Relaxed structures: WSe2 on MoSeTe

In the stack, the two sheets are strained by up to about 3% to share a cell.

The stack (Mo12Se38Te12W13), relaxed in r2SCAN+rVV10:
75
Lattice="11.8873 0 0 -5.9436 10.2947 0 0 0 24.5468" pbc="T T F"
Se 1.981 0 7.002
Se 7.925 0 7.002
Se -0.991 1.716 7.002
Se 4.953 1.716 7.002
Se 1.981 3.432 7.002
Se 7.925 3.432 7.002
Se -0.991 5.147 7.002
Se 4.953 5.147 7.002
Se -3.963 6.863 7.002
Se 1.981 6.863 7.002
Se -0.991 8.579 7.002
Se 4.953 8.579 7.002
Mo 0 -0.001 8.605
Mo 5.943 0 8.606
Mo 2.972 1.715 8.606
Mo 8.915 1.717 8.606
Mo 0.001 3.432 8.605
Mo 5.944 3.432 8.607
Mo -2.971 5.148 8.606
Mo 2.972 5.147 8.607
Mo 0 6.863 8.606
Mo 5.943 6.863 8.607
Mo -2.972 8.578 8.606
Mo 2.971 8.579 8.606
Te 7.923 0.002 10.457
Te -0.99 1.717 10.451
Te 4.954 1.714 10.459
Te 1.984 3.43 10.455
Te 7.926 3.434 10.458
Te -0.988 5.149 10.457
Te 4.953 5.147 10.46
Te -3.963 6.863 10.459
Te 1.981 6.864 10.459
Te -0.991 8.578 10.459
Te 4.949 8.579 10.455
Te -3.963 10.291 10.454
Se 2.14 0.702 14.213
Se 10.825 1.488 14.216
Se 7.624 2.28 14.209
Se 4.424 3.076 14.208
Se 1.222 3.867 14.212
Se -1.98 4.656 14.21
Se 6.711 5.449 14.207
Se 3.512 6.241 14.208
Se 0.309 7.032 14.207
Se -2.89 7.826 14.208
Se 5.8 8.617 14.212
Se 2.598 9.407 14.21
Se -0.604 10.202 14.207
W 0.311 0.17 15.881
W 8.996 0.961 15.881
W 5.796 1.754 15.879
W 2.596 2.547 15.88
W -0.606 3.338 15.881
W 8.082 4.129 15.881
W 4.882 4.921 15.88
W 1.681 5.714 15.88
W -1.519 6.505 15.879
W 7.169 7.297 15.88
W 3.968 8.088 15.88
W 0.767 8.881 15.879
W -2.433 9.673 15.879
Se 2.139 0.698 17.55
Se 7.625 2.281 17.55
Se 4.424 3.074 17.549
Se 1.224 3.865 17.55
Se 6.711 5.449 17.55
Se 3.51 6.241 17.549
Se 0.31 7.033 17.549
Se -2.89 7.825 17.549
Se 5.797 8.617 17.55
Se 2.596 9.409 17.55
Se -0.604 10.201 17.549
Se 10.826 1.49 17.55
Se -1.976 4.658 17.55
